Relaxed structures: Ru3Ga on amorphous SiO2

The learned potential PET-MAD made the oxide and the electrode by melting and quenching. DFT then relaxed the atoms toward forces of 0.1 eV/Å.

A periodic stack of oxide and electrode (Ga21O68Ru61Si34), relaxed in r2SCAN:
184
Lattice="10.5 0 0 0 10.5 0 0 0 26.3974" pbc="T T T"
Si 4.905 1.547 0.045
O 3.308 7.99 0.059
O 4.632 10.445 0.084
O 3.466 2.244 0.168
Si 1.709 7.677 0.245
O 1.265 6.109 0.286
O 7.814 3.678 0.43
O 5.939 8.191 0.399
O 8.347 9.431 0.537
Si 4.494 8.931 0.642
Si 2.241 2.953 0.919
O 5.95 1.939 1.216
Si 7.302 8.439 1.256
O 1.206 8.597 1.481
O 8.123 7.067 1.634
Si 7.329 2.684 1.656
O 1.383 1.9 1.781
O 2.861 4.069 1.917
O 8.429 1.548 2.083
O 4.225 9.075 2.232
O 6.803 9.033 2.676
O 9.967 9.905 2.894
O 6.982 3.546 2.992
Si 0.988 9.265 2.962
Si 8.348 6.723 3.19
Si 9.146 0.759 3.338
Si 1.352 1.614 3.376
Si 5.343 9.285 3.372
O 1.867 0.062 3.467
Si 3.041 4.073 3.526
O 9.294 5.451 3.708
O 10.331 1.717 3.93
O 4.575 3.908 3.939
O 1.517 8.068 3.943
O 5.457 0.266 3.968
O 2.513 5.519 4.019
O 6.92 6.586 3.955
O 2.233 2.77 4.108
O 9.238 7.752 4.149
Si 6.09 3.57 4.357
O 8.058 0.47 4.504
O 4.938 8.344 4.584
Si 1.993 6.806 4.832
Si 9.664 6.415 5.039
Si 6.552 0.701 5.093
O 6.23 2.25 5.243
O 6.587 4.587 5.487
Si 6.94 6.13 5.533
O 0.642 6.332 5.629
O 3.133 7.219 5.929
O 8.47 6.26 6.139
Si 4.654 7.991 6.149
O 5.842 6.886 6.421
O 6.326 10.484 6.529
Ga 0.062 0.383 7.528
Ru 4.686 9.759 7.777
Ga 2.683 8.118 7.881
Ga 1.743 2.462 8.098
Ru 2.411 0.079 8.26
Ru 6.63 0.941 8.416
Ru 8.614 9.689 8.463
Ru 4.284 2.146 8.784
Ru 0.504 8.575 8.922
Ga 4.684 4.648 9.036
Ga 9.484 6.393 8.979
Ru 8.98 1.839 9.061
Ru 0.769 4.329 9.306
Ru 6.789 3.179 9.449
Ru 6.906 5.779 9.444
Ga 6.448 8.392 9.425
Ru 1.682 6.469 9.488
Ru 4.279 7.107 9.542
Ru 0.14 0.289 10.166
Ru 5.157 0.122 10.314
Ru 2.544 1.438 10.426
Ru 9.098 4.137 10.375
Ru 2.741 9.332 10.503
Ru 7.639 0.226 10.577
Ru 8.841 8.38 10.564
Ru 2.982 4.25 10.868
Ru 4.984 2.53 11.248
Ru 0.704 2.884 11.392
Ru 7.964 6.158 11.536
Ru 5.144 5.764 11.615
Ru 0.011 6.215 11.57
Ga 0.683 8.553 11.605
Ru 2.782 6.787 11.702
Ru 4.809 8.384 11.72
Ru 8.891 1.95 11.828
Ru 7.019 3.694 11.975
Ru 7.032 8.458 12.393
Ru 4.001 0.371 12.501
Ru 1.175 0.545 12.528
Ga 9.25 9.979 12.474
Ru 2.769 2.531 12.789
Ru 1.497 4.759 12.999
Ru 6.552 0.991 13.069
Ru 9.308 4.568 13.156
Ga 2.724 8.933 13.273
Ga 4.581 4.249 13.53
Ru 6.825 5.65 13.629
Ru 9.14 7.336 13.681
Ru 4.458 6.872 13.924
Ru 1.158 7.096 13.929
Ru 0.445 2.615 14.013
Ru 8.823 1.373 14.281
Ru 6.894 3.262 14.517
Ru 7.863 9.58 14.489
Ru 5.133 9.683 14.502
Ru 4.659 1.806 14.591
Ru 0.092 9.562 14.639
Ru 2.246 0.704 14.999
Ga 6.641 7.547 15.121
Ga 2.536 3.273 15.261
Ru 0.55 4.949 15.451
Ga 8.637 5.763 15.47
Ga 2.791 6.062 15.631
Ru 2.884 8.575 15.686
Ru 6.761 0.968 15.762
Ru 9.081 3.26 15.883
Ru 5.074 5.018 16.028
Ru 0.022 1.24 16.211
Ru 0.15 7.557 16.22
Ru 4.786 7.521 16.647
Ru 4.205 0.194 16.665
Ru 9.075 9.782 16.722
Ga 5.03 2.622 17.046
Ru 1.282 9.794 16.984
Ga 6.502 9.354 17.111
Ga 7.151 4.41 17.231
Ru 2.882 4.299 17.406
Ga 2.339 1.683 17.502
Ga 0.44 3.392 17.614
Ru 9.411 5.394 17.733
Ga 1.302 6.131 17.921
Ga 8.767 7.726 18.018
O 2.74 9.904 20.284
O 2.793 2.255 20.424
O 4.108 4.763 20.356
O 7.335 0.598 20.506
O 4.418 7.545 20.491
O 9.413 9.304 20.763
O 5.287 2.479 20.898
Si 3.97 9.055 20.974
O 5.069 10.263 20.991
Si 2.398 0.82 21.08
Si 3.885 3.298 21.075
O 0.792 0.786 21.235
Si 5.984 1.084 21.287
Si 4.365 6.098 21.298
Si 8.07 9.993 21.44
Si 10.343 10.149 21.852
O 7.001 8.977 22.13
O 5.682 5.714 22.235
O 3.087 6.143 22.311
O 3.179 0.819 22.531
O 3.489 8.776 22.504
O 9.008 0.291 22.555
O 3.374 3.61 22.601
O 6.529 1.327 22.806
O 0.645 9.241 22.907
Si 3.06 4.981 23.453
Si 3.59 10.055 23.493
Si 6.394 8.875 23.657
Si 5.749 5.891 23.893
O 5.7 7.49 24.012
O 5.163 9.947 23.958
O 7.889 3.159 24.201
O 1.649 5.055 24.232
Si 6.924 1.863 24.277
O 4.352 5.232 24.437
O 7.761 8.978 24.51
Si 0.908 9.466 24.492
O 2.417 10.099 24.627
O 7.019 5.411 24.798
O 5.512 2.104 25.043
O 10.143 10.261 25.136
O 7.75 0.893 25.272
Si 8.122 4.308 25.335
O 9.649 4.919 25.331
O 0.963 8.069 25.259
Si 8.562 10.026 25.446
Si 0.77 4.961 25.613
O 1.198 3.556 26.261

A periodic stack of oxide and electrode (Ga21O68Ru61Si34), relaxed in r2SCAN:
184
Lattice="10.5 0 0 0 10.5 0 0 0 27.4297" pbc="T T T"
O 0.82 5.822 0.031
O 3.098 10.475 0.088
O 2.147 3.552 0.549
O 4.736 8.521 0.847
Si 6.133 7.737 0.998
O 9.491 7.536 1.096
Si 10.449 6.255 1.341
Si 3.729 9.688 1.328
O 7.269 8.813 1.369
O 9.571 4.934 1.71
O 1.079 1.346 1.81
O 9.455 10.104 1.891
Si 1.899 2.766 1.964
Si 8.739 8.656 2.015
O 2.466 8.896 1.98
O 4.502 0.287 2.231
O 5.982 6.59 2.169
Si 10.185 0.896 2.55
O 9.305 2.291 2.582
O 0.906 6.774 2.562
O 3.284 2.509 2.729
O 0.986 3.697 2.924
Si 9.866 3.81 2.855
O 3.436 6.553 2.875
Si 2.212 7.626 2.948
Si 4.924 6.93 3.344
Si 4.122 1.311 3.431
O 8.544 8.103 3.538
O 5.061 8.576 3.633
O 10.493 0.368 4.052
O 5.365 1.992 4.197
O 9.324 4.435 4.205
O 3.188 0.422 4.44
O 2.167 8.297 4.428
O 5.184 6.631 4.95
O 6.809 4.193 4.969
Si 8.344 7.976 5.154
Si 5.354 8.268 5.224
Si 2.691 9.614 5.232
Si 8.287 4.74 5.393
Si 5.969 2.857 5.469
O 8.38 6.391 5.602
O 6.875 8.575 5.648
Si 10.319 10.393 5.591
O 9.46 9.001 5.766
O 4.113 9.046 6.019
O 1.37 10.059 6.087
O 7.094 1.87 6.168
O 9.66 1.154 6.363
O 4.786 3.261 6.461
O 8.801 3.786 6.621
Si 8.498 2.172 7.049
Ru 1.52 2.967 8.073
Ru 4.287 9.575 8.253
Ga 5.723 1.281 8.376
Ru 4.326 3.42 8.437
Ga 3.067 5.534 8.416
Ru 3.048 1.089 8.808
Ga 1.91 8.932 8.759
Ru 0.451 5.37 8.874
Ru 0.523 0.762 9.164
Ru 5.956 5.657 9.213
Ru 8.237 1.7 9.359
Ru 10.124 3.232 9.698
Ga 6.387 9.739 9.678
Ru 4.49 7.552 9.752
Ru 6.554 3.287 9.85
Ru 8.93 9.725 10.106
Ru 8.264 5.127 10.21
Ru 7.331 7.518 10.241
Ru 2.142 3.755 10.299
Ru 1.995 6.857 10.309
Ru 9.969 7.497 10.35
Ru 4.25 2.226 10.729
Ru 3.69 9.988 10.706
Ga 4.178 4.872 10.988
Ru 1.059 9.414 11.01
Ru 9.879 1.16 11.371
Ru 1.976 1.255 11.382
Ru 0.126 5.246 11.352
Ru 7.264 0.824 11.733
Ru 6.279 5.734 11.867
Ru 8.609 3.319 12.025
Ru 5.735 8.687 11.976
Ru 5.99 3.259 12.34
Ga 3.633 7.406 12.293
Ru 8.631 6.615 12.405
Ga 0.744 3.133 12.537
Ga 8.229 9.083 12.485
Ga 4.921 0.591 12.582
Ru 0.869 7.399 12.582
Ru 2.343 5.222 12.81
Ru 2.488 9.788 13.025
Ru 3.535 2.672 13.307
Ru 0.045 9.619 13.546
Ru 8.853 0.906 13.694
Ga 6.295 7.158 13.937
Ru 4.73 4.859 13.972
Ru 10.087 5.327 13.965
Ru 7.541 4.465 14.096
Ru 1.301 1.251 14.218
Ru 6.474 10.45 14.46
Ru 4.304 8.631 14.611
Ru 2.616 6.848 14.738
Ru 5.859 2.64 14.839
Ru 9.668 3.013 14.768
Ru 1.605 3.859 14.839
Ga 3.837 0.659 14.908
Ru 0.149 7.482 15.116
Ru 8.509 9.184 15.185
Ru 8.256 6.603 15.411
Ru 1.831 9.364 15.421
Ga 7.933 1.538 15.904
Ru 10.197 0.309 16.105
Ru 3.675 3.008 16.12
Ru 5.83 5.494 16.068
Ru 6.318 8.337 16.239
Ru 10.367 5.334 16.527
Ru 5.657 0.678 16.75
Ru 8.009 3.946 16.661
Ru 2.179 1.294 16.767
Ga 2.507 5.062 16.886
Ga 4.152 7.196 16.975
Ga 0.113 2.766 17.081
Ru 1.613 7.386 17.109
Ru 3.695 9.665 17.181
Ru 9.579 8.14 17.276
Ga 5.674 3.331 17.442
Ru 7.93 10.133 17.6
Ga 8.23 6.03 17.918
Ga 1.139 9.703 17.957
Ga 7.65 1.97 18.397
Ga 5.645 9.322 18.614
Ga 7.829 8.192 19.111
O 10.194 2.851 20.102
O 1.98 1.763 20.905
O 4.473 0.607 21.144
O 5.585 5.326 21.118
O 10.33 0.247 21.249
Si 0.39 1.772 21.174
O 8.074 3.916 21.309
Si 9.691 3.808 21.377
O 10.046 7.971 21.359
Si 3.413 1.796 21.626
O 4.066 3.254 21.615
O 10.251 5.311 21.695
Si 7.028 5.032 21.872
O 7.902 6.386 22.018
Si 9.505 6.671 22.198
Si 10.209 9.405 22.163
Si 4.775 4.512 22.331
O 10.4 2.744 22.424
Si 4.398 10.457 22.66
O 3.681 9.011 22.776
O 3.321 1.143 23.136
O 6.216 4.323 23.14
O 1.048 9.288 23.066
O 8.841 9.427 23.068
O 3.669 5.182 23.279
O 5.767 0.037 23.508
O 9.656 7.093 23.787
Si 2.401 8.768 23.777
O 2.311 7.204 24.168
Si 8.698 8.336 24.3
O 7.251 7.644 24.534
O 9.902 1.269 24.598
Si 3.34 6.034 24.627
Si 5.855 0.149 25.141
O 4.74 6.722 25.087
O 2.693 9.61 25.111
O 7.328 0.715 25.547
O 4.56 1 25.638
Si 5.999 7.611 25.572
O 9.108 9.278 25.575
Si 8.934 0.418 25.654
O 2.642 5.075 25.748
O 5.61 9.171 25.745
O 1.853 1.471 25.815
Si 0.303 1.925 25.842
Si 3.06 0.416 25.989
O 0.406 3.543 26.039
Si 1.515 4.501 26.799
O 9.762 1.137 26.907
O 6.463 7.032 27.01

A periodic stack of oxide and electrode (Ga21O68Ru61Si34), relaxed in r2SCAN:
184
Lattice="10.5 0 0 0 10.5 0 0 0 27.7064" pbc="T T T"
O 10.471 2.319 0.147
Si 2.239 5.507 0.149
Si 0.726 9.736 0.219
O 0.177 8.275 0.547
O 0.729 5.681 0.73
Si 10.06 6.803 0.684
O 3.097 4.623 1.228
Si 3.119 2.986 1.332
O 5.619 8.461 1.335
O 0.639 0.192 1.523
Si 0.36 1.793 1.639
O 9.129 6.856 1.988
O 4.35 2.295 2.108
O 1.736 2.532 2.07
O 6.223 0.361 2.393
O 9.627 2.051 2.665
Si 6.088 9.244 2.676
Si 5.446 1.62 3.087
O 7.55 8.678 3.179
Si 8.703 7.533 3.386
O 6.339 2.873 3.628
O 4.835 9.011 3.721
O 2.417 0.036 4.126
Si 9.522 2.462 4.237
O 8.035 6.328 4.226
O 10.1 7.939 4.183
O 9.604 4.083 4.296
O 4.81 0.924 4.421
O 3.82 4.452 4.397
Si 3.934 10.046 4.606
O 1.781 6.258 4.708
O 0.338 1.771 4.854
O 8.169 2.058 5.093
Si 8.808 5.232 5.123
Si 1.711 1.049 5.208
Si 6.838 3.063 5.183
Si 3.16 5.666 5.335
Si 0.521 7.142 5.304
O 2.842 2.129 5.606
Si 3.853 3.361 5.644
O 7.525 4.44 5.791
O 9.957 6.054 5.949
O 5.409 2.986 6.022
O 4.159 6.716 5.979
O 3.629 9.49 6.102
O 1.237 8.12 6.373
O 1.359 0.158 6.529
O 2.96 4.473 6.554
Si 2.254 9.283 7.09
Ga 4.911 6.413 7.676
Ru 7.318 5.371 8.313
Ga 0.978 0.798 8.461
Ga 8.397 9.709 8.474
Ga 2.636 4.503 8.583
Ga 0.885 7.399 8.983
Ga 4.645 8.932 8.965
Ru 9.593 4.794 9.097
Ru 5.09 4.377 9.259
Ru 8.846 7.291 9.286
Ru 9.211 1.518 9.442
Ru 0.827 3.061 9.42
Ru 2.335 9.488 9.438
Ga 6.519 0.939 9.509
Ru 7.479 3.249 9.571
Ru 3.239 1.908 9.739
Ru 6.137 7.152 9.684
Ru 3.308 6.586 9.867
Ru 10.121 9.564 10.246
Ru 7.774 5.486 10.825
Ru 4.606 0.112 10.879
Ru 7.404 9.157 10.859
Ru 0.629 5.636 10.985
Ru 1.078 1.001 11.07
Ru 2.935 4.123 11.072
Ru 5.241 2.719 11.197
Ga 1.516 8.001 11.39
Ru 10.081 3.16 11.537
Ru 5.222 5.496 11.457
Ru 9.312 7.614 11.732
Ga 4.702 8.084 11.697
Ru 9.099 0.842 11.904
Ru 7.532 3.148 12.105
Ga 6.602 0.716 12.289
Ru 3.206 1.75 12.453
Ru 2.913 6.329 12.618
Ru 2.873 9.677 12.566
Ru 6.954 7.131 12.688
Ru 0.183 9.604 12.843
Ru 9.241 5.152 12.858
Ru 1.252 4.347 13.117
Ru 8.174 9.296 13.341
Ga 4.145 4.24 13.36
Ru 0.683 1.776 13.481
Ru 0.493 6.815 13.617
Ru 5.595 9.366 13.727
Ru 6.806 4.757 13.944
Ru 5.62 2.343 13.952
Ru 5.044 6.564 14.266
Ru 8.711 2.949 14.408
Ga 3.02 8.034 14.465
Ga 3.876 0.484 14.684
Ru 2.686 2.813 14.806
Ru 1.54 10.003 14.908
Ru 9.671 0.379 14.972
Ga 7.173 0.719 15.004
Ru 9.768 8.333 15.108
Ru 2.31 5.431 15.198
Ru 8.982 5.752 15.245
Ru 7.143 8.001 15.263
Ru 0.388 3.704 15.49
Ru 4.64 4.533 15.938
Ru 6.919 3.295 16.125
Ru 1.115 1.449 16.411
Ru 5.522 9.785 16.373
Ru 6.66 5.832 16.476
Ru 4.357 7.462 16.531
Ru 1.559 7.754 16.506
Ru 4.63 1.997 16.559
Ru 8.976 1.934 16.9
Ru 8.149 9.716 16.927
Ru 3.101 9.754 16.933
Ru 0.174 9.771 17.085
Ru 2.488 3.588 17.211
Ru 0.45 5.596 17.157
Ga 9.189 7.39 17.448
Ga 8.634 4.552 17.522
Ga 6.698 1.186 17.756
Ga 2.977 5.914 17.777
Ga 6.524 7.948 17.853
Ga 0.214 3.171 18.188
Ga 2.92 1.313 18.254
O 7.241 1.51 20.601
O 9.62 2.757 20.848
O 9.784 0.069 21.087
Si 8.811 1.378 21.197
O 10.265 7.884 21.333
O 0.289 5.165 21.492
Si 10.037 3.808 22.011
O 5.689 0.04 22.103
Si 10.038 9.307 22.115
Si 6.63 1.368 22.165
Si 0.316 6.629 22.224
O 8.188 1.368 22.72
O 1.8 7.039 22.759
O 8.735 4.303 22.879
O 0.46 2.941 23.037
O 3.593 8.982 22.983
O 8.667 9.169 22.963
O 0.892 9.463 23.057
O 5.827 2.389 23.161
Si 4.945 9.787 23.352
O 9.835 6.545 23.526
Si 2.135 8.459 23.496
O 6.134 8.808 23.912
Si 9.105 5.245 24.164
Si 7.702 9.174 24.244
O 4.494 0.485 24.367
Si 5.105 1.991 24.582
Si 0.271 2.972 24.648
O 7.66 0.125 24.937
O 4.055 3.133 25.009
O 10.241 4.462 25.03
O 7.827 5.637 25.068
O 2.234 8.234 25.109
O 9.684 1.959 25.255
O 1.632 2.498 25.337
O 8.307 8.166 25.331
O 6.043 1.862 25.896
Si 2.855 3.205 26.093
Si 7.927 6.848 26.159
Si 7.046 0.679 26.324
O 2.391 4.713 26.444
O 4.467 8.566 26.516
Si 2.89 8.315 26.597
Si 9.688 1.4 26.762
O 10.336 10.415 26.758
O 6.589 7.171 26.993
O 9.135 6.455 27.13
O 6.5 9.918 27.141
O 8.164 1.342 27.266
Si 5.786 8.513 27.434
O 2.239 9.562 27.397
O 3.186 2.451 27.493
O 2.753 6.99 27.516

A periodic stack of oxide and electrode (Ga21O68Ru61Si34), relaxed in r2SCAN:
184
Lattice="10.5 0 0 0 10.5 0 0 0 26.6595" pbc="T T T"
Si 7.149 4.221 0.123
O 3.221 8.926 0.081
O 5.876 5.208 0.172
O 10.274 2.899 0.627
O 8.484 4.897 0.731
Si 4.383 5.59 0.657
O 8.029 9.16 0.899
O 2.342 2.375 1.041
O 6.889 2.895 1.005
O 0.506 5.358 1.253
Si 9.819 4.261 1.375
O 4.334 6.989 1.482
Si 3.243 8.188 1.545
O 3.848 4.436 1.636
O 1.779 7.589 1.867
O 4.715 1.955 2
Si 3.436 2.944 2.071
O 9.647 7.418 2.159
Si 8.88 8.835 2.226
Si 0.564 6.632 2.26
Si 6.209 2.431 2.392
O 10.027 9.941 2.479
O 3.587 9.235 2.712
O 9.602 4 2.969
O 7.148 1.298 3.079
O 0.859 1.455 3.384
O 7.821 8.943 3.449
O 6.031 3.635 3.494
O 2.872 3.041 3.584
O 0.699 5.968 3.747
O 7.136 6.405 3.69
Si 10.498 0.169 3.834
Si 4.132 9.424 4.224
Si 10.313 4.695 4.263
Si 6.896 7.93 4.277
O 4.617 0.453 4.4
Si 1.692 2.36 4.446
O 5.378 8.394 4.409
Si 7.779 1.255 4.589
O 9.241 0.696 4.674
O 0.745 9.741 4.906
O 0.742 3.587 5.015
Si 6.348 3.513 5.091
O 7.794 2.773 5.161
O 9.158 5.296 5.237
Si 7.68 5.928 5.181
O 3.068 9.2 5.412
O 6.847 0.421 5.616
O 2.175 1.343 5.607
Si 5.295 0.933 5.804
O 5.261 2.572 5.826
O 6.554 4.943 5.802
O 7.547 7.478 5.755
Si 1.887 10.217 6.029
O 4.71 0.245 7.089
Ga 3.322 6.758 7.78
Ga 9.296 7.521 7.991
Ga 9.568 0.569 8.129
Ga 0.558 3.917 8.059
Ru 5.388 8.221 8.445
Ru 1.481 10.342 8.437
Ga 3.946 0.669 8.736
Ru 7.758 9.394 8.772
Ga 2.919 4.235 8.946
Ru 9.343 5.328 9.138
Ru 1.123 6.73 9.051
Ga 6.911 1.691 9.168
Ru 9.19 2.752 9.23
Ru 5.098 5.599 9.205
Ru 3.101 8.751 9.343
Ru 1.699 2.042 9.365
Ru 7.314 6.825 9.435
Ru 10.288 9.11 9.647
Ru 4.752 2.798 9.78
Ru 7.085 4.173 9.896
Ru 5.877 10.138 10.354
Ru 3.082 6.239 10.583
Ru 8.614 0.505 10.681
Ru 0.908 4.677 10.733
Ru 5.296 7.589 10.849
Ru 9.602 6.832 11.186
Ru 10.44 2.229 11.301
Ga 1.372 7.881 11.348
Ru 7.753 8.627 11.263
Ru 1.486 0.267 11.521
Ga 5.048 4.652 11.572
Ru 3.576 9.36 11.624
Ga 4.53 1.256 11.709
Ru 2.446 2.735 11.681
Ga 8.865 4.341 11.679
Ru 6.802 2.267 11.862
Ru 7.134 6.141 12.012
Ru 9.983 9.344 12.245
Ru 2.659 5.064 12.776
Ru 5.792 9.215 12.868
Ru 7.942 0.166 13.072
Ru 3.71 7.292 13.086
Ru 0.329 3.884 13.23
Ru 4.388 3.224 13.496
Ru 1.872 8.981 13.526
Ru 8.567 2.619 13.58
Ru 8.534 7.546 13.561
Ru 3.217 0.603 13.659
Ru 0.108 1.011 13.659
Ru 0.509 6.61 13.679
Ga 6.539 4.419 13.846
Ru 5.76 0.99 14.236
Ru 6.041 7.076 14.335
Ga 2.076 2.579 14.426
Ru 8.886 5.135 14.551
Ru 4.231 5.348 14.924
Ru 9.953 9.07 14.984
Ru 4.46 9.129 15.054
Ru 7.141 9.276 15.055
Ru 1.626 4.925 15.277
Ru 2.397 7.362 15.429
Ga 8.731 0.938 15.522
Ga 1.64 10.438 15.597
Ru 10.253 3.14 15.823
Ru 5.126 3.099 15.939
Ru 7.503 3.174 15.858
Ru 8.173 7.232 16.136
Ru 3.886 0.976 16.223
Ru 0.029 6.693 16.219
Ga 6.392 5.44 16.686
Ga 6.416 0.79 16.778
Ru 2.138 2.539 16.904
Ru 4.498 7.124 16.956
Ru 8.947 4.875 17.091
Ru 0.683 8.908 17.304
Ru 8.73 9.665 17.256
Ga 3.601 4.669 17.365
Ga 0.073 1.117 17.467
Ga 6.428 8.573 17.512
Ga 3.317 9.338 17.471
Ru 0.94 4.668 17.651
Ru 2.142 6.917 17.823
O 4.664 4.096 19.625
O 7.254 3.357 20.541
O 2.373 2.394 20.656
O 10.089 3.443 20.673
Si 3.475 3.646 20.727
Si 5.847 4.155 20.839
O 2.187 4.699 20.923
Si 1.152 3.416 21.209
O 8.832 1.248 21.254
Si 8.645 2.863 21.286
O 6.212 5.672 21.29
O 10.246 9.402 21.309
O 8.309 7.275 21.42
O 4.692 3.519 21.865
Si 9.354 8.278 22.138
Si 9.512 0.122 22.189
Si 7.079 6.618 22.284
O 0.979 3.161 22.791
O 8.385 3.262 22.821
O 8.505 9.511 22.873
O 6.26 7.834 22.979
O 10.219 7.41 23.198
O 10.374 0.783 23.396
O 7.695 5.715 23.47
O 1.993 5.294 23.764
Si 8.373 4.354 24.009
Si 0.944 4.111 24.087
Si 5.917 8.658 24.333
O 4.563 9.622 24.277
O 9.924 4.598 24.384
O 2.898 7.651 24.363
Si 10.482 7.793 24.765
O 0.732 9.228 24.776
Si 0.114 0.205 24.911
Si 2.326 6.286 24.984
O 7.019 9.522 25.087
O 7.499 3.817 25.247
Si 3.848 8.551 25.299
O 1.535 3.485 25.434
O 5.244 7.668 25.463
O 9.066 7.95 25.517
O 0.869 6.722 25.57
O 9.219 0.123 25.714
O 1.104 1.047 25.831
Si 8.317 9.315 25.985
O 3.324 5.692 26.087
Si 1.182 2.449 26.613

A periodic stack of oxide and electrode (Ga21O68Ru61Si34), relaxed in r2SCAN:
184
Lattice="10.5 0 0 0 10.5 0 0 0 27.3317" pbc="T T T"
Si 0.08 5.961 0.14
O 0.668 1.683 0.371
Si 10.236 3.03 0.515
O 4.009 7.967 0.621
O 6.619 9.622 0.608
O 0.294 4.505 0.832
O 0.24 9.6 0.836
O 10.142 7.048 1.259
Si 4.982 5.051 1.42
O 6.219 6.167 1.57
O 9.113 2.807 1.676
O 3.505 5.677 1.666
Si 3.361 7.287 1.935
Si 0.364 8.361 1.886
O 1.884 7.892 2.149
Si 6.909 9.927 2.143
O 8.428 10.455 2.328
O 5.835 0.59 2.517
O 5.54 4.247 2.756
Si 6.661 5.466 3.008
Si 8.902 3.464 3.148
O 8.174 4.905 3.069
O 6.64 8.717 3.19
O 4.178 7.597 3.272
O 10.188 8.848 3.292
Si 9.436 10.264 3.596
O 0.103 0.908 3.741
Si 5.15 0.667 3.947
O 3.798 1.552 3.912
O 10.342 3.533 3.913
O 8.007 2.485 4.064
Si 5.514 7.949 4.123
O 6.333 6.457 4.23
O 4.673 9.704 4.548
Si 0.238 2.195 4.757
O 8.481 10.444 4.917
O 6.186 1.232 5.079
O 1.739 2.427 5.308
Si 8.025 1.488 5.363
Si 3.174 1.724 5.395
O 5.229 7.954 5.792
O 9.658 1.926 5.964
O 3.066 0.257 6.13
O 4.357 2.476 6.264
Si 4.269 9.394 6.312
O 7.347 1.941 6.836
Si 5.675 1.537 6.91
O 5.515 10.335 6.985
Ga 5.74 6.514 7.068
Ga 0.528 9.353 7.762
Ru 3.34 5.901 7.872
Ru 2.525 0.781 8.199
Ru 10.434 1.353 8.213
Ga 3.413 3.238 8.293
Ru 9.384 5.896 8.44
Ru 3.101 8.645 8.417
Ru 1.172 4.463 8.508
Ru 1.169 6.929 8.545
Ru 7.409 7.708 8.66
Ga 7.822 1.817 8.835
Ru 5.515 9.834 9.143
Ru 5.306 1.889 9.304
Ru 5.263 4.63 9.311
Ru 4.965 7.151 9.345
Ru 9.411 3.622 9.665
Ru 9.715 8.106 9.724
Ru 1.437 2.374 9.944
Ru 8.157 10.007 9.92
Ru 1.146 10.208 10.035
Ru 7.646 5.512 10.122
Ru 3.034 5.532 10.321
Ru 3.492 0.644 10.594
Ru 9.701 1.189 10.703
Ru 0.243 5.746 10.669
Ru 6.77 3.237 10.809
Ru 1.736 7.835 10.914
Ru 6.65 8.275 10.999
Ru 4.126 8.796 11.007
Ru 4.096 3.257 11.328
Ru 5.981 0.212 11.497
Ru 5.354 5.633 11.584
Ga 8.887 7.066 11.928
Ru 10.126 9.322 11.923
Ga 10.113 3.474 11.995
Ru 1.872 1.862 12.324
Ga 2.025 4.665 12.439
Ga 7.883 1.535 12.493
Ru 2.155 9.729 12.568
Ga 7.696 4.7 12.715
Ru 3.381 7.039 12.845
Ru 4.08 0.942 13.078
Ru 5.867 2.97 13.207
Ru 0.784 7.281 13.203
Ru 7.805 9.426 13.213
Ru 10.154 1.096 13.329
Ru 6.755 7.002 13.321
Ru 5.091 9.025 13.432
Ru 9.883 5.348 13.786
Ga 4.911 5.235 14.009
Ru 3.4 3.058 14.181
Ru 0.776 3.239 14.289
Ru 0.02 9.408 14.435
Ru 6.323 0.817 14.465
Ru 8.632 2.982 14.601
Ru 2.185 5.511 14.845
Ga 8.825 7.485 14.768
Ga 2.334 8.578 14.837
Ru 2.05 0.909 14.865
Ru 7.376 5.313 15.283
Ga 8.601 0.355 15.378
Ru 4.322 7.286 15.46
Ru 6.608 8.521 15.516
Ru 4.389 9.991 15.627
Ga 6.637 2.994 16.117
Ru 0.021 4.746 16.219
Ru 0.442 7.355 16.166
Ru 4.401 1.904 16.267
Ru 4.442 4.561 16.275
Ga 10.425 2.11 16.428
Ru 2.227 3.316 16.373
Ru 0.322 10.116 16.906
Ru 6.555 0.243 16.996
Ga 6.062 6.405 17.155
Ga 8.634 8.733 17.172
Ga 2.462 5.972 17.278
Ga 8.791 6.154 17.272
Ru 2.705 8.577 17.267
Ga 2.585 0.645 17.448
Ru 5.13 8.681 17.629
Ga 8.801 0.663 18.083
O 8.167 4.243 20.032
O 0.107 2.818 20.399
O 0.059 5.556 20.373
Si 9.717 4.165 20.648
O 1.303 0.387 21.38
O 1.307 8.025 21.419
Si 0.394 1.754 21.63
Si 7.586 4.545 21.584
Si 0.747 6.456 21.598
O 8.437 8.582 21.72
O 9.401 1.013 21.793
O 7.47 6.152 21.764
O 6.257 3.819 22.141
O 1.897 5.405 22.096
O 9.064 4.085 22.192
Si 1.191 9.473 22.245
Si 8.882 10.044 22.367
Si 8.486 7.155 22.547
O 10.02 6.641 22.616
O 1.175 2.787 22.716
O 3.69 3.573 22.95
Si 2.144 4.106 23.076
O 10.268 9.545 23.068
O 7.473 10.375 23.06
Si 5.251 3.293 23.335
O 2.24 9.632 23.465
O 5.591 1.707 23.574
Si 6.878 0.894 24.141
O 8.052 7.089 24.101
O 8.097 1.921 24.491
O 1.905 4.841 24.539
O 5.563 4.045 24.72
O 1.354 7.604 24.741
Si 1.803 9.178 24.972
Si 2.085 6.256 25.344
O 6.619 0.037 25.488
O 3.653 6.63 25.553
Si 8.176 6.733 25.679
O 0.752 10.198 25.707
O 5.588 8.251 25.898
O 3.126 9.204 25.886
Si 8.403 2.137 26.063
O 7.084 5.602 26.088
Si 6.228 4.23 26.181
O 9.567 6.093 26.214
Si 4.087 7.988 26.348
O 8.07 8.227 26.333
O 9.586 3.187 26.358
Si 6.778 9.203 26.41
O 7.058 2.885 26.616
O 8.996 0.723 26.706
O 1.548 6.211 26.864
Si 0.055 0.278 27.074
O 5.064 4.353 27.306
